Relaxed surfaces of GeSi7C8 (P-4m2)

Miller indices refer to the conventional cell with roughly a = 6.2 Å, c = 4.4 Å. A slab's termination, or an adsorbate's site, needn't be the most stable one. Unless it was free, the lattice is the bulk crystal's, which may come from another functional.

A (100) slab (16 C, 2 Ge and 14 Si atoms), relaxed in r2SCAN with the first 16 atoms held:
32
Lattice="4.3824 0 0 0 6.1977 0 0 0 24.7411" pbc="T T F"
C 1.136 0 9.997
Si 2.191 1.562 10.032
C 1.085 3.099 10.039
Si 2.191 4.636 10.032
Ge 0 0 11.593
C 3.246 1.596 11.593
Si 4.374 3.099 11.593
C 3.246 4.601 11.593
C 1.085 3.099 13.148
C 1.136 0 13.19
Si 2.191 1.562 13.155
Si 2.191 4.636 13.155
Si 0.008 0 14.692
C 3.297 1.554 14.692
Si 0 3.099 14.692
C 3.297 4.643 14.692
C 1.158 0 6.968
C 1.16 3.099 6.985
Si 1.999 1.548 7.2
Si 1.999 4.65 7.2
Si 0.023 0 8.432
Si 0.017 3.099 8.44
C 3.337 1.551 8.474
C 3.337 4.647 8.474
C 1.171 0 16.224
Si 2.205 1.557 16.284
C 1.125 3.099 16.253
Si 2.205 4.641 16.284
Si 4.173 3.099 17.539
Ge 4.201 0 17.607
C 3.275 1.595 17.793
C 3.275 4.603 17.793

A (112) slab (48 C, 6 Ge and 42 Si atoms), relaxed in r2SCAN:
96
Lattice="8.7648 0 0 0 9.7994 0 0 0 25.6748" pbc="T T F"
Si 0.38 4.591 7.236
Si 2.575 9.635 7.28
C 3.172 1.475 7.461
C 1.031 6.219 7.486
C 5.805 7.021 7.46
Ge 4.192 7.806 7.727
C 7.047 1.03 7.948
Si 2.189 2.976 7.964
Si 6.54 2.793 8.132
Si 0.117 7.613 8.084
C 7.522 4.367 8.195
C 1.05 9.208 8.323
C 6.039 0.194 8.47
C 3.221 4.361 8.49
Si 4.374 1.101 8.822
Si 6.492 5.972 8.793
Si 8.701 0.853 8.929
Si 2.229 5.832 8.868
C 1.027 2.337 9.349
C 3.223 7.328 9.423
C 7.694 7.333 9.434
C 5.386 2.539 9.517
Ge 8.734 3.896 9.905
Si 4.312 3.987 9.886
Si 2.18 8.777 9.925
Si 6.649 8.843 9.877
C 3.261 0.491 10.282
C 5.469 5.41 10.336
C 1.107 5.425 10.399
C 7.717 0.466 10.504
Si 4.382 6.861 10.82
Si 2.163 1.943 10.85
Si 6.561 1.948 10.928
Si 0.012 6.849 10.908
C 5.503 8.305 11.287
C 3.254 3.425 11.375
C 7.609 3.422 11.411
C 1.091 8.327 11.407
Ge 4.363 0.002 11.833
Si 2.185 4.895 11.845
Si 6.538 4.913 11.823
Si 0.017 9.79 11.93
C 3.287 6.379 12.309
C 7.624 6.383 12.307
C 1.097 1.461 12.365
C 5.484 1.506 12.379
Si 8.747 2.926 12.85
Si 4.365 2.954 12.825
Si 6.577 7.854 12.804
Si 2.195 7.825 12.871
C 1.101 4.373 13.295
C 5.479 4.419 13.31
C 3.242 9.296 13.368
C 7.67 9.3 13.366
Si 4.399 5.889 13.744
Si 6.568 0.984 13.829
Ge 8.746 5.877 13.842
Si 2.156 0.966 13.852
C 3.227 2.457 14.264
C 7.636 2.455 14.3
C 5.474 7.352 14.268
C 1.121 7.374 14.388
Si 2.178 3.931 14.747
Si 6.545 3.937 14.825
Si 4.394 8.83 14.767
Si 0 8.818 14.855
C 3.335 5.413 15.17
C 1.087 0.47 15.339
C 5.489 0.455 15.276
C 7.644 5.389 15.393
Si 6.562 6.902 15.749
Si 8.695 1.892 15.789
Ge 4.352 1.984 15.77
Si 2.267 6.836 15.797
C 1.003 3.34 16.158
C 3.312 8.346 16.241
C 5.41 3.542 16.326
C 7.606 8.351 16.251
Si 4.318 5.026 16.746
Si 6.611 0.048 16.807
Si 8.757 4.779 16.853
Si 2.109 9.707 16.882
C 7.603 1.518 17.185
C 1.657 5.686 17.205
C 5.433 6.471 17.352
C 3.139 1.512 17.48
Si 2.157 3.086 17.543
Si 4.5 8.066 17.59
Si 6.572 2.903 17.711
C 2.665 4.849 17.727
Ge 8.574 7.873 17.948
C 7.554 4.404 18.213
C 1.423 8.658 18.215
C 5.414 9.46 18.189
Si 4.762 1.289 18.439
Si 6.958 6.044 18.394

A (100) slab (16 C, 2 Ge and 14 Si atoms), relaxed in r2SCAN with the first 16 atoms held:
32
Lattice="4.3824 0 0 0 6.1977 0 0 0 24.793" pbc="T T F"
Ge 0 0 10.049
C 3.246 1.596 10.049
Si 4.374 3.099 10.049
C 3.246 4.601 10.049
C 1.136 0 11.645
Si 2.191 1.562 11.611
C 1.085 3.099 11.603
Si 2.191 4.636 11.611
Si 0.008 0 13.148
C 3.297 1.554 13.148
Si 0 3.099 13.148
C 3.297 4.643 13.148
C 1.136 0 14.65
Si 2.191 1.562 14.685
C 1.085 3.099 14.692
Si 2.191 4.636 14.685
C 3.349 1.554 6.981
C 3.349 4.644 6.981
Si 4.184 0 7.188
Si 4.189 3.099 7.2
C 1.178 0 8.412
Si 2.206 1.563 8.433
Si 2.206 4.635 8.433
C 1.126 3.099 8.482
Ge 0.008 0 16.311
C 3.28 1.596 16.266
Si 4.381 3.099 16.291
C 3.28 4.601 16.266
Si 1.978 1.565 17.573
Si 1.978 4.633 17.573
C 1.104 3.099 17.772
C 1.204 0 17.872

A (001) slab (24 C, 3 Ge and 21 Si atoms), relaxed in r2SCAN with the first 16 atoms held:
48
Lattice="6.1977 0 0 0 6.1977 0 0 0 25.9699" pbc="T T F"
C 1.554 3.099 11.332
C 4.643 3.099 11.332
C 1.596 0 11.383
C 4.601 0 11.383
Si 1.562 1.562 12.438
Si 4.636 1.562 12.438
Si 1.562 4.636 12.438
Si 4.636 4.636 12.438
C 0 1.596 13.493
C 3.099 1.554 13.544
C 0 4.601 13.493
C 3.099 4.643 13.544
Ge 0 0 14.63
Si 3.099 0 14.637
Si 0 3.099 14.622
Si 3.099 3.099 14.63
C 2.408 0 7.216
C 3.789 0 7.216
C 2.41 3.099 7.201
C 3.788 3.099 7.201
Si 1.723 1.556 8.01
Si 4.475 1.556 8.01
Si 1.723 4.641 8.01
Si 4.475 4.641 8.01
C 0 1.597 8.897
C 0 4.6 8.897
C 3.099 1.549 9.323
C 3.099 4.649 9.323
Ge 0 0 10.165
Si 0 3.099 10.151
Si 3.099 0 10.329
Si 3.099 3.099 10.321
C 1.554 3.099 15.71
C 4.644 3.099 15.71
C 1.598 0 15.755
C 4.599 0 15.755
Si 1.551 1.556 16.818
Si 4.647 1.556 16.818
Si 1.551 4.642 16.818
Si 4.647 4.642 16.818
C 0 1.573 17.864
C 3.099 1.558 17.903
C 0 4.625 17.864
C 3.099 4.64 17.903
Si 3.099 0 18.982
Si 0 3.099 18.959
Si 3.099 3.099 19.028
Ge 0 0 19.145

A (110) slab (24 C, 3 Ge and 21 Si atoms), relaxed in r2SCAN with the first 20 atoms held:
48
Lattice="4.3824 0 0 0 8.7648 0 0 0 27.0106" pbc="T T F"
C 1.085 1.092 11.296
C 3.246 3.254 11.332
C 1.136 5.511 11.332
C 3.297 7.673 11.296
Si 2.191 0 12.377
Si 4.374 2.191 12.395
Si 2.191 4.382 12.412
Si 0.008 6.574 12.395
C 3.246 1.129 13.457
C 1.085 3.29 13.494
C 3.297 5.475 13.494
C 1.136 7.636 13.457
Ge 0 0 14.586
Si 2.191 2.209 14.586
Si 0 4.382 14.586
Si 2.191 6.556 14.586
C 1.136 1.129 15.715
C 3.297 3.29 15.678
C 1.085 5.475 15.678
C 3.246 7.636 15.715
C 0.464 0.51 7.192
C 3.919 8.255 7.192
Si 2.191 0 7.983
Si 4.21 2.198 7.992
Si 2.191 4.382 7.952
Si 0.173 6.567 7.992
C 1.103 3.223 9.014
C 3.279 5.542 9.014
C 3.191 1.131 9.162
C 1.191 7.633 9.162
Si 0 0 10.191
Si 2.141 2.195 10.222
Ge 0 4.382 10.168
Si 2.241 6.57 10.222
Si 2.191 0 16.791
Si 0.061 2.229 16.762
Si 2.191 4.382 16.805
Si 4.321 6.536 16.762
C 3.406 1.134 17.811
C 0.977 7.631 17.811
C 1.159 3.248 17.909
C 3.223 5.517 17.909
Si 2.355 2.181 18.943
Si 2.027 6.584 18.943
Si 0 0 18.986
Ge 0 4.382 19.14
C 1.725 0.508 19.771
C 2.658 8.257 19.771

A (201) slab (40 C, 5 Ge and 35 Si atoms), relaxed in r2SCAN with the first 16 atoms held:
80
Lattice="6.1977 0 0 0 10.7347 0 0 0 24.6869" pbc="T T F"
C 0 1.85 12.019
C 3.099 1.783 12.024
C 1.554 4.481 12.04
C 4.643 4.481 12.04
C 3.099 7.145 12.032
C 1.596 9.807 12.01
C 4.601 9.807 12.01
C 0 7.163 12.096
Ge 0 0 12.666
Si 1.562 2.691 12.656
Si 4.636 2.691 12.656
Si 0 5.374 12.671
Si 3.099 5.367 12.666
Si 1.562 8.044 12.677
Si 4.636 8.044 12.677
Si 3.099 10.728 12.662
C 1.593 1.744 6.777
C 4.605 1.744 6.777
C 1.55 7.166 6.842
C 4.648 7.166 6.842
Ge 0 2.687 6.923
Si 3.099 2.663 6.979
Si 0 8.048 7.003
Si 3.099 8.047 7.012
Si 1.555 0.177 7.757
Si 4.642 0.177 7.757
C 3.099 4.348 7.817
Si 1.562 5.549 7.77
Si 4.636 5.549 7.77
C 0 9.749 7.82
C 3.099 9.732 7.831
C 0 4.409 7.87
C 0 3.693 9.433
C 3.099 3.654 9.432
C 3.099 9.035 9.423
C 0 9.114 9.407
C 1.551 0.842 9.545
C 4.647 0.842 9.545
C 1.601 6.171 9.546
C 4.597 6.171 9.546
Si 0 1.791 10.053
Si 3.099 1.775 10.056
Si 3.099 7.138 10.072
Ge 0 7.158 10.057
Si 1.559 4.455 10.201
Si 4.639 4.455 10.201
Si 1.562 9.843 10.182
Si 4.636 9.843 10.182
C 0 5.44 14.545
C 3.099 10.733 14.549
C 0 0.007 14.625
C 1.595 2.641 14.558
C 4.602 2.641 14.558
C 3.099 5.372 14.553
C 1.555 8.056 14.58
C 4.643 8.056 14.58
Si 1.562 0.877 15.227
Si 4.636 0.877 15.227
Ge 0 3.583 15.183
Si 3.099 3.577 15.168
Si 1.556 6.275 15.212
Si 4.642 6.275 15.212
Si 0 8.941 15.207
Si 3.099 8.954 15.17
C 1.559 0.928 17.148
C 4.639 0.928 17.148
C 3.099 3.558 17.124
C 1.573 6.268 17.11
C 4.624 6.268 17.11
C 3.099 8.95 17.122
C 0 8.972 17.136
C 0 3.57 17.258
Si 1.544 9.882 17.347
Si 4.654 9.882 17.347
Si 1.556 4.503 17.372
Si 4.642 4.503 17.372
Si 3.099 7.147 17.774
Si 3.099 1.797 17.904
Si 0 1.768 17.999
Ge 0 7.14 18.194

A (210) slab (64 C, 8 Ge and 56 Si atoms), relaxed in r2SCAN:
128
Lattice="8.7648 0 0 0 13.8584 0 0 0 24.9953" pbc="T T F"
Ge 8.294 3.175 6.984
Si 8.33 10.036 7.166
C 1.744 6.713 7.401
C 1.715 13.695 7.389
C 2.768 0.672 7.749
C 7.732 1.55 7.706
C 2.786 7.56 7.744
C 7.771 8.447 7.688
Si 6.49 11.791 7.721
Si 6.365 4.933 7.792
Si 2.17 11.96 7.824
Si 2.197 4.988 7.877
C 1.193 10.424 8.095
C 1.161 3.526 8.213
Si 0.035 0.219 8.323
Si 4.48 6.725 8.314
Si 0.043 7.094 8.318
C 5.553 10.398 8.349
Si 4.474 13.697 8.281
C 5.493 3.497 8.414
Si 6.536 8.989 8.935
Si 2.155 2.051 8.985
Si 6.527 2.094 8.956
C 7.739 5.62 8.967
Si 2.152 8.952 8.96
C 7.705 12.631 8.951
C 3.343 12.424 9.12
C 3.378 5.45 9.169
C 5.459 0.694 9.674
Si 8.759 4.18 9.697
C 5.458 7.607 9.666
Ge 4.439 10.998 9.744
Ge 8.742 11.139 9.718
C 1.081 0.744 9.827
Si 4.425 4.06 9.754
C 1.062 7.66 9.814
C 3.274 2.712 10.388
C 7.681 2.778 10.402
Si 6.591 6.257 10.394
C 3.228 9.607 10.384
C 7.63 9.668 10.42
Si 6.596 13.217 10.41
Si 2.192 6.262 10.453
Si 2.207 13.206 10.464
C 1.135 4.823 11.044
Si 4.383 1.355 11.071
C 5.546 4.824 11.089
Si 4.372 8.285 11.065
C 1.147 11.799 11.132
Si 8.752 1.427 11.162
Si 8.741 8.353 11.161
C 5.554 11.811 11.168
C 7.68 0.027 11.831
Si 2.178 3.427 11.783
Si 6.594 3.447 11.787
C 3.267 6.965 11.798
C 7.621 6.988 11.806
Si 2.187 10.365 11.796
Si 6.591 10.395 11.809
C 3.321 13.855 11.817
C 5.465 8.999 12.449
C 1.083 2.088 12.546
C 5.47 2.064 12.451
Ge 4.393 5.536 12.503
Ge 0.011 5.551 12.492
C 1.087 9.023 12.545
Si 0.023 12.483 12.5
Si 4.406 12.462 12.495
Si 2.208 0.692 13.186
Si 6.569 0.721 13.2
C 3.239 4.099 13.189
C 7.65 4.121 13.197
Si 2.212 7.64 13.208
Si 6.56 7.66 13.212
C 3.298 11.06 13.164
C 7.704 11.09 13.179
Si 4.359 2.734 13.834
Si 4.37 9.66 13.834
C 1.172 13.134 13.828
Si 8.754 2.801 13.93
C 1.163 6.263 13.906
Si 0.001 9.732 13.925
C 5.529 13.146 13.864
C 5.518 6.264 13.951
Si 6.574 4.824 14.542
Si 6.589 11.739 14.532
C 3.248 1.418 14.575
C 7.61 1.48 14.611
Si 2.208 4.829 14.601
C 3.299 8.308 14.593
C 7.656 8.375 14.607
Si 2.214 11.728 14.585
C 5.445 3.427 15.181
Si 0.042 7.027 15.242
C 5.463 10.342 15.168
Ge 0.057 0.089 15.251
C 1.075 3.48 15.329
Si 4.376 6.907 15.298
C 1.077 10.393 15.322
Ge 4.36 13.806 15.277
C 7.761 5.637 15.827
C 7.725 12.522 15.875
Si 6.534 2.135 16.035
C 3.356 5.466 16.028
Si 2.145 8.993 16.039
Si 6.537 9.035 16.01
C 3.322 12.314 16.044
Si 2.153 2.097 16.06
C 1.171 0.688 16.647
C 1.111 7.589 16.582
Si 4.426 3.993 16.677
Si 0.097 4.362 16.682
Si 4.418 10.867 16.673
Si 0.092 11.248 16.714
C 5.543 7.561 16.783
C 5.575 0.663 16.9
Si 6.579 6.099 17.118
Si 1.983 6.153 17.203
C 7.15 10.415 17.246
Si 6.553 12.986 17.171
C 3.389 2.64 17.308
C 7.168 3.526 17.251
C 3.35 9.536 17.29
Si 2.107 13.154 17.274
C 6.127 4.374 17.594
C 6.098 11.251 17.607
Si 3.947 1.051 17.829
Ge 3.912 7.912 18.011
